Relaxed structures: amorphous As22Se57S21

A learned potential made each cell by melting and quenching, and DFT then relaxed it at 0 K.

A cell of the glass, with its volume free (22 As, 21 S and 57 Se atoms), relaxed in r2SCAN+rVV10:
100
Lattice="14.2529 0 0 0 14.2529 0 0 0 14.2529" pbc="T T T"
Se 9.106 1.167 0.027
S 1.694 1.786 0.005
Se 12.892 0.01 0.338
Se 11.08 4.482 0.311
As 13.617 9.815 0.496
Se 7.142 4.77 0.596
Se 8.157 10.167 0.735
As 0.173 3.222 0.773
Se 5.126 1.874 0.884
Se 11.163 7.856 0.963
Se 2.045 6.142 1.545
As 12.335 5.878 1.859
Se 6.727 8.591 1.858
S 12.362 11.182 1.878
S 6.491 3.145 2.04
Se 4.092 12.554 1.996
Se 9.797 0.169 2.101
As 8.036 6.501 2.133
Se 1.931 3.884 2.31
Se 13.713 0.14 2.448
Se 10.576 2.226 2.99
Se 3.559 6.826 3.191
As 5.743 13.862 3.239
Se 0.183 8.265 3.368
Se 13.606 12.055 3.386
S 11.249 5.349 3.817
Se 6.717 5.854 4.028
Se 9.809 8.88 4.009
As 2.424 0.473 4.13
Se 13.014 4.261 4.555
Se 3.835 9.375 4.668
S 5.738 12.081 4.658
Se 4.633 1.191 4.758
As 2.09 7.733 4.913
Se 10.668 13.205 4.938
As 11.518 1.276 5.047
S 2.358 12.643 5.007
Se 8.339 2.924 5.143
Se 13.492 9.525 5.143
S 8.505 13.369 5.417
As 11.512 8.23 5.643
Se 1.079 1.62 5.809
As 8.312 6.499 5.763
As 8.623 10.021 5.841
S 3.127 4.238 6.095
Se 13.932 5.782 6.176
As 4.237 12.612 6.27
S 4.085 6.019 6.355
S 10.056 2.208 6.463
S 7.284 8.322 6.594
S 6.861 3.271 6.69
Se 4.036 10.276 6.851
Se 13.901 12.35 7.062
Se 10.648 9.908 7.185
As 1.189 4.319 7.406
S 8.239 13.732 7.392
Se 7.366 5.234 7.644
As 1.499 0.439 7.944
As 12.435 13.723 8.049
As 4.113 5.702 8.633
Se 8.62 11.907 8.634
Se 11.281 4.199 8.745
Se 1.736 6.218 8.767
S 13.806 1.096 8.89
S 2.564 2.159 9.127
Se 9.252 7.862 9.29
Se 1.598 11.363 9.267
S 4.445 1.348 9.4
Se 5.01 7.795 9.453
S 12.808 7.25 9.674
Se 6.536 11.12 9.688
Se 9.84 1.019 9.765
Se 9.619 3.314 10.174
Se 12.742 5.154 10.329
S 0.04 10.253 10.335
Se 11.62 12.446 10.446
Se 11.148 8.433 10.544
Se 8.365 6.135 10.756
Se 3.432 10.908 10.764
As 3.215 8.518 10.895
Se 7.497 9.909 11.395
Se 5.307 3.986 11.533
As 11.245 0.307 11.574
As 4.49 1.659 11.662
S 6.45 0.559 11.9
As 13.591 11.757 11.858
Se 2.157 4.736 12.068
Se 8.601 7.025 12.892
S 12.24 10.346 12.97
Se 9.574 13.531 12.98
Se 0.525 0.359 13.065
Se 4.309 8.74 13.076
As 10.971 6.508 13.201
Se 4.23 4.951 13.35
Se 0.306 5.1 13.4
S 7.02 11.057 13.382
Se 3.976 13.42 14.035
As 6.279 14.211 14.077
Se 2.315 8.827 14.2
Se 1.353 11.104 14.178

A cell of the glass, with its volume free (22 As, 21 S and 57 Se atoms), relaxed in r2SCAN+rVV10:
100
Lattice="14.3113 0 0 0 14.3113 0 0 0 14.3113" pbc="T T T"
Se 4.926 5.874 0.033
As 1.142 1.88 0.18
Se 8.581 5.958 0.196
S 9.477 0.593 0.561
S 11.753 12.038 0.622
Se 2.747 0.137 0.76
Se 2.367 10.905 0.813
S 2.339 3.63 1.037
Se 8.433 11.503 1.436
S 5.742 2.417 1.457
Se 12.976 13.717 1.561
As 6.158 10.71 1.652
As 7.874 3.019 2.029
S 11.522 5.677 1.98
S 0.04 7.131 2.175
Se 6.685 8.408 2.259
S 11.25 3.727 2.559
Se 8.837 0.88 2.66
Se 3.452 7.952 2.69
Se 13.322 2.922 2.789
Se 5.283 13.698 3.043
As 4.878 3.806 3.061
Se 9.281 10.651 3.421
As 1.233 8.484 3.556
Se 1.959 12.264 3.586
As 12.883 6.332 3.706
As 14.096 11.253 3.801
Se 12.631 13.235 3.8
As 5.671 11.519 3.989
Se 7.073 3.905 4.112
S 3.73 2.318 4.351
S 12.009 8.322 4.393
S 6.53 8.49 4.442
Se 7.951 12 4.824
As 2.177 5.404 4.939
As 4.304 8.196 4.939
Se 13.392 2.224 5.029
As 5.217 0.788 5.052
Se 1.691 14.003 5.17
S 1.148 7.336 5.521
Se 4.459 5.861 5.616
Se 14.112 10.642 6.136
Se 8.577 0.879 6.24
Se 11.055 7.77 6.298
Se 3.631 13.895 6.449
Se 10.805 0.149 6.51
Se 13.644 4.052 6.488
Se 7.972 6.025 6.472
Se 9.67 4.433 6.835
Se 1.618 4.312 6.998
As 13.42 12.701 7.153
Se 3.042 10.3 7.317
Se 8.663 10.964 7.51
Se 8.448 2.637 7.761
Se 5.292 9.847 7.815
As 6.526 11.994 7.814
Se 0.564 1.269 8.222
S 8.005 7.387 8.198
Se 12.543 8.085 8.15
S 11.876 11.663 8.44
As 10.487 13.419 8.657
S 12.726 1.971 8.975
Se 5.103 5.352 8.987
Se 0.624 13.421 8.963
Se 12.98 6.053 9.214
Se 1.878 10.476 9.354
S 8.941 10.84 9.806
Se 4.988 0.365 10.027
S 11.963 0.47 9.986
As 7.084 6.339 10.017
Se 7.232 12.265 10.123
S 10.179 3.909 10.264
Se 2.145 8.362 10.361
Se 6.265 2.289 10.504
S 4.746 3.913 10.612
Se 11.048 5.908 10.624
Se 6.424 8.568 10.756
As 0.471 3.939 11.543
S 12.549 9.33 11.55
Se 9.206 0.937 11.698
Se 13.606 11.218 12.002
Se 3.182 12.556 11.957
Se 1.623 1.875 12.106
Se 3.493 8.737 12.214
Se 2.09 5.55 12.306
As 4.513 0.153 12.437
As 10.077 3.074 12.405
Se 11.869 12.596 12.839
As 9.059 7.695 12.859
S 7.022 8.646 12.907
Se 12.217 2.159 13.008
Se 6.885 4.974 13.272
S 12.378 8.271 13.279
Se 6.48 13.312 13.335
As 3.593 4.043 13.492
Se 13.381 4.135 13.502
As 7.67 1.075 13.581
As 1.566 12.799 13.786
Se 1.775 9.029 13.868
Se 10.529 8.995 14.297

A cell of the glass, with its volume free (22 As, 21 S and 57 Se atoms), relaxed in r2SCAN+rVV10:
100
Lattice="14.3184 0 0 0 14.3184 0 0 0 14.3184" pbc="T T T"
Se 5.057 7.625 0.121
Se 3.756 13.296 0.37
Se 9.412 10.626 0.496
Se 12.459 5.852 0.566
Se 13.014 14.204 0.62
S 7.679 4.068 0.721
Se 7.762 1.871 0.954
S 2.738 10.059 0.956
Se 11.637 1.679 1.339
S 6.838 6.953 1.26
As 4.872 9.575 1.52
Se 10.016 8.675 1.65
S 13.987 8.985 1.992
As 5.52 13.629 2.056
As 6.201 5.015 2.229
Se 10.674 5.473 2.159
As 2.333 1.051 2.355
S 12.339 11.715 2.421
Se 0.003 3.767 2.82
S 2.272 7.079 2.905
As 1.73 9.315 2.867
Se 4.589 1.29 3.144
As 12.906 1.915 3.377
S 1.698 13.393 3.367
S 4.904 12.034 3.505
Se 12.94 9.94 3.716
Se 8.903 12.406 3.77
As 11.227 13.127 3.796
Se 7.935 5.174 3.948
Se 9.654 9.239 3.901
Se 8.082 0.29 4.03
Se 1.822 2.81 3.962
S 11.641 6.223 3.969
Se 4.017 7.268 4.236
S 7.487 9.003 4.272
Se 10.868 2.706 4.509
As 3.4 13.155 4.853
As 7.143 7.017 5.328
As 11.807 4.596 5.593
Se 0.772 7.372 5.794
Se 12.097 11.982 5.763
Se 2.77 11.035 5.882
As 7.935 0.289 6.459
Se 6.495 2.253 6.527
As 3.098 7.208 6.528
Se 3.497 4.838 6.567
Se 6.334 12.79 6.641
S 0.947 14.128 6.626
Se 9.135 7.182 6.698
Se 14.074 3.113 6.931
Se 9.772 4.954 7.036
Se 10.103 11.906 7.031
As 12.462 1.267 7.334
Se 1.599 1.704 7.615
Se 14.091 8.189 7.778
S 10.483 2.203 8.003
As 2.878 11.926 8.124
As 5.04 1.221 8.156
Se 0.546 12.653 8.25
Se 6.183 9.843 8.282
Se 12.698 6.443 8.471
As 7.361 11.91 8.631
Se 2.924 4.322 8.808
S 2.568 9.927 9.118
As 11.44 12.201 9.069
Se 7.183 5.536 9.212
Se 6.806 0.627 9.741
Se 13 0.945 9.692
Se 4.755 3.102 9.66
Se 11.042 9.895 9.681
As 11.437 2.751 10.016
Se 13.918 5.136 10.026
As 8.328 7.493 10.069
S 6.085 12.949 10.278
Se 6.375 8.927 10.428
S 10.133 13.219 10.617
Se 14.114 11.182 10.871
As 3.452 10.396 11.127
As 7.103 4.818 11.516
Se 13.659 8.833 11.548
Se 8.892 11.666 11.604
Se 10.117 1.912 11.89
Se 1.438 3.155 11.869
S 4.98 5.543 11.904
Se 2.771 8.161 11.927
S 13.074 5.852 11.96
Se 10.673 10.148 12.016
S 8.251 6.684 12.171
Se 1.616 11.69 12.165
Se 1.445 0.866 12.386
Se 13.517 0.232 12.694
S 10.196 3.885 12.88
S 0.921 8.616 13.023
Se 6.812 0.944 13.328
As 12.435 4.036 13.264
Se 4.474 0.936 13.51
Se 4.509 4.162 13.616
Se 2.197 4.349 13.748
S 7.636 9.811 13.733
Se 5.909 11.124 14.189

A cell of the glass, with its volume free (22 As, 21 S and 57 Se atoms), relaxed in r2SCAN+rVV10:
100
Lattice="14.2528 0 0 0 14.2528 0 0 0 14.2528" pbc="T T T"
Se 5.294 11.454 0.166
Se 0.732 0.682 0.252
S 10.987 9.911 0.485
Se 12.171 6.478 0.638
Se 2.674 8.326 0.573
Se 7.307 8.954 0.687
Se 0.096 10.907 0.9
As 5.598 5.966 1.149
Se 9.09 7.458 1.141
Se 2.212 11.875 1.407
As 6.476 0.812 1.566
Se 13.573 4.946 1.894
Se 2.817 3.205 1.969
Se 7.883 13.188 2.141
Se 11.326 13.037 2.215
Se 7.716 5.926 2.338
As 0.933 7.965 2.263
S 4.491 14.143 2.372
As 10.289 10.891 2.466
As 13.411 11.994 2.895
S 10.854 2.992 3.141
S 4.701 8.953 3.207
As 3.76 1.579 3.639
Se 7.206 1.956 3.635
Se 2.24 6.393 3.615
Se 1.215 3.071 3.744
Se 12.188 10.073 3.707
S 1.576 0.841 3.849
S 12.903 5.668 3.825
As 5.3 11.047 3.774
Se 10.714 5.057 3.856
Se 1.332 9.659 3.953
As 7.301 13.916 4.395
S 11.693 1.905 4.649
Se 7.515 8.532 4.564
Se 5.312 5.187 4.763
As 3.159 8.266 4.807
Se 3.334 11.77 5.07
S 9.577 8.163 5.151
S 9.296 13.717 5.506
Se 6.99 10.68 5.56
As 7.437 4.539 5.739
Se 10.071 1.427 6.086
Se 4.404 13.579 6.28
Se 13.81 14.074 6.476
Se 4.122 5.77 6.68
As 2.906 3.673 6.867
Se 0.628 4.506 6.902
Se 11.304 5.783 7.008
S 13.457 9.231 7.073
Se 6.657 2.908 7.326
S 7.536 6.189 7.333
As 9.468 7.327 7.311
Se 11.158 11.559 7.476
Se 1.22 0.933 7.65
S 2.283 8.772 7.684
Se 4.395 9.481 7.716
As 0.889 10.571 7.863
Se 3.028 13.696 8.162
Se 9.013 12.163 8.295
Se 12.69 13.059 8.399
As 8.59 3.556 8.681
Se 12.153 8.799 8.792
Se 12.313 6.449 9.089
Se 2.978 3.575 9.295
As 0.97 4.995 9.255
As 5.224 7.942 9.441
Se 8.792 1.512 9.923
Se 0.304 10.511 10.207
Se 13.59 3.475 10.269
Se 2.996 7.593 10.338
Se 8.258 9.119 10.337
S 9.082 11.156 10.277
S 2.422 11.247 10.53
Se 7.741 4.786 10.591
Se 0.751 0.195 10.84
S 5.374 12.644 10.935
S 6.128 9.347 11.003
As 5.759 0.568 11.522
As 0.997 2.484 11.688
As 8.094 2.788 11.889
S 3.514 6.179 12.004
Se 11.096 0.07 12.101
Se 0.136 7.447 12.161
S 2.899 10.328 12.27
As 6.759 11.803 12.523
Se 4.457 3.372 12.838
Se 12.764 5.828 12.752
Se 0.41 13.214 12.827
Se 10.233 3.365 12.926
Se 11.876 12.344 12.861
Se 7.574 14.091 12.949
Se 4.032 1.078 13.177
S 9.984 10.991 13.352
S 13.89 2.278 13.504
As 1.872 6.441 13.541
As 3.194 12.267 13.462
S 6.148 7.505 13.789
Se 10.526 1.392 14.098
Se 6.341 3.978 14.187

A cell of the glass, with its volume free (22 As, 21 S and 57 Se atoms), relaxed in r2SCAN+rVV10:
100
Lattice="14.4451 0 0 0 14.4451 0 0 0 14.4451" pbc="T T T"
As 5.505 10.142 0.088
Se 9.621 11.878 0.247
Se 11.977 8.275 0.39
As 6.725 7.036 0.681
As 5.973 0.527 0.791
Se 3.625 14.348 0.915
S 14.114 4.177 1.141
Se 7.522 9.284 1.106
Se 0.232 13.122 1.102
S 8.458 3.74 1.845
Se 6.724 12.958 1.931
As 9.096 13.45 2.023
Se 12.376 5.118 2.177
Se 2.555 6.43 2.334
Se 12.999 7.371 2.286
As 2.978 11.009 2.378
Se 11.27 1.841 2.603
As 6.331 4.152 2.561
Se 6.508 6.5 3.041
S 3.28 0.09 3.06
S 0.116 12.306 3.168
S 4.437 9.463 3.284
Se 0.928 10.259 3.431
Se 2.116 3.165 3.693
S 1.334 5.23 3.705
Se 11.57 12.132 3.708
As 13.215 1.065 3.821
S 9.355 12.147 3.862
Se 3.876 12.567 3.949
Se 3.208 7.923 4.155
As 7.721 1.355 4.366
As 10.755 3.199 4.544
Se 6.751 3.534 4.847
Se 12.286 13.757 5.254
Se 12.931 2.783 5.522
S 6.427 14.401 5.551
Se 3.353 2.791 5.661
Se 6.806 9.938 5.701
Se 9.584 1.561 5.889
S 0.157 7.754 6.018
As 6.253 7.745 6.543
Se 13.404 9.459 6.709
Se 10.333 10.466 6.903
As 11.306 8.301 7.148
As 3.124 9.128 7.206
As 2.345 12.38 7.173
Se 5.879 1.249 7.296
S 1.828 2.845 7.256
Se 0.645 0.997 7.358
S 4.639 12.379 7.369
Se 1.674 7.223 7.54
S 8.254 7.648 7.619
Se 8.526 3.937 7.8
As 8.121 9.929 7.76
Se 12.029 5.04 8.155
S 1.972 10.58 8.516
Se 4.914 8.317 8.584
S 4.958 3.995 8.714
Se 6.722 5.331 8.75
Se 12.204 0.131 8.799
As 8.621 0.257 8.86
Se 1.74 13.975 8.87
As 5.096 13.981 8.853
Se 10.34 3.612 9.219
Se 13.936 4.552 9.437
S 11.289 7.981 9.426
Se 7.208 12.839 9.368
Se 10.399 13.24 9.566
S 10.432 9.75 10.181
Se 0.451 6.451 10.471
Se 8.129 1.794 10.705
Se 2.451 2.684 10.66
Se 13.416 0.385 10.755
As 4.822 3.239 10.852
As 4.447 10.991 11.068
Se 9.088 5.625 11.435
S 3.23 9.097 11.392
Se 11.704 1.657 11.88
Se 4.745 5.43 11.889
Se 7.978 7.659 11.925
As 1.515 10.462 12.051
Se 9.829 9.123 12.183
Se 6.438 10.574 12.342
As 8.218 0.072 12.395
S 3.021 12.1 12.516
Se 0.33 6.409 12.828
Se 5.843 0.039 12.891
Se 2.449 1.865 12.874
As 13.611 8.512 13.092
Se 9.947 4.727 13.406
Se 13.509 3.737 13.543
Se 11.301 13.055 13.566
S 12.564 1.688 13.855
Se 4.638 4.356 13.983
S 8.983 1.288 14.135
As 8.062 3.391 14.083
S 2.517 3.714 14.064
Se 13.299 11.918 14.065
Se 1.045 9.507 14.239
Se 4.597 7.879 14.356

A cell of the glass, with its volume free (22 As, 21 S and 57 Se atoms), relaxed in r2SCAN+rVV10:
100
Lattice="14.3623 0 0 0 14.3623 0 0 0 14.3623" pbc="T T T"
Se 7.709 3.607 0.216
Se 6.733 11.522 0.23
Se 8.503 8.563 0.274
Se 1.525 2.165 0.475
Se 4.15 6.647 0.575
Se 11.797 8.763 0.622
S 0.763 7.952 1.018
S 13.812 9.526 0.976
Se 11.658 2.73 1.152
Se 0.724 13.04 1.195
As 8.773 10.722 1.288
As 10.99 13.898 1.464
Se 4.911 8.656 1.552
S 2.316 3.696 1.791
Se 4.329 13.741 1.755
Se 8.757 0.338 2.2
S 12.306 1.051 2.447
As 9.97 3.826 2.547
Se 11.761 12.032 2.845
As 4.03 2.641 2.97
Se 3.038 0.503 3.37
S 5.694 5.609 3.378
Se 7.842 10.231 3.495
As 4.9 11.303 3.604
Se 2.523 11.64 3.684
Se 9.189 1.925 3.831
S 2.598 6.558 3.803
S 13.699 7.296 3.857
As 9.253 8.35 4.036
Se 11.256 4.81 4.369
S 7.453 5.361 4.416
Se 13.167 13.04 4.445
S 13.39 9.002 4.917
As 0.788 5.944 5.036
As 4.205 5.622 5.099
As 2.319 9.76 5.15
Se 3.52 3.294 5.228
Se 4.732 9.459 5.169
Se 5.94 12.945 5.161
S 7.88 7.098 5.391
S 12.49 1.833 5.906
Se 9.578 13.341 5.898
Se 9.976 9.572 5.971
As 11.777 12.317 6.31
As 11.023 3.503 6.385
As 11.829 8.099 6.391
Se 1.445 13.133 6.794
Se 0.853 7.512 6.897
Se 7.38 1.452 7.064
S 4.993 12.556 7.096
As 3.561 14.287 7.196
Se 1.758 10.892 7.264
Se 12.807 4.762 7.505
As 9.368 0.322 7.85
Se 1.005 1.91 7.782
Se 4.82 7.743 7.98
As 12.982 1.517 8.094
Se 6.424 4.773 8.086
Se 6.383 9.541 8.072
Se 12.633 13.469 8.201
S 7.959 3.262 8.307
S 1.869 6.1 8.339
Se 12.607 9.039 8.466
Se 10.75 10.467 8.988
Se 8.413 12.753 9.039
Se 4.559 4.154 9.459
Se 12.019 5.671 9.517
Se 3.609 14.27 9.621
Se 9.164 7.691 9.685
Se 1.848 7.495 10.033
As 1.856 1.537 10.053
Se 7.463 9.263 10.13
As 4.24 8.079 10.291
Se 4.155 10.546 10.261
S 0.066 0.159 10.619
Se 8.243 5.715 10.558
As 11.695 11.692 10.903
S 12.282 4.038 10.986
S 7.642 13.415 10.973
Se 6.151 2.253 11.524
Se 0.023 4.151 11.646
Se 13.206 9.965 11.728
Se 2.36 10.834 11.735
As 5.268 4.462 11.779
S 10.043 11.416 12.427
Se 9.356 13.504 12.408
S 3.142 4.08 12.542
Se 13.632 0.688 12.608
Se 11.85 8.306 12.589
Se 9.308 6.014 12.704
Se 3.109 1.921 13.056
S 3.162 7.226 13.061
As 0.874 7.5 13.164
S 9.608 3.997 13.421
Se 13.788 12.902 13.622
Se 6.899 1.636 13.702
Se 14.346 5.318 13.69
Se 3.267 10.94 13.921
As 6.225 9.249 13.986
As 2.746 13.289 14.283
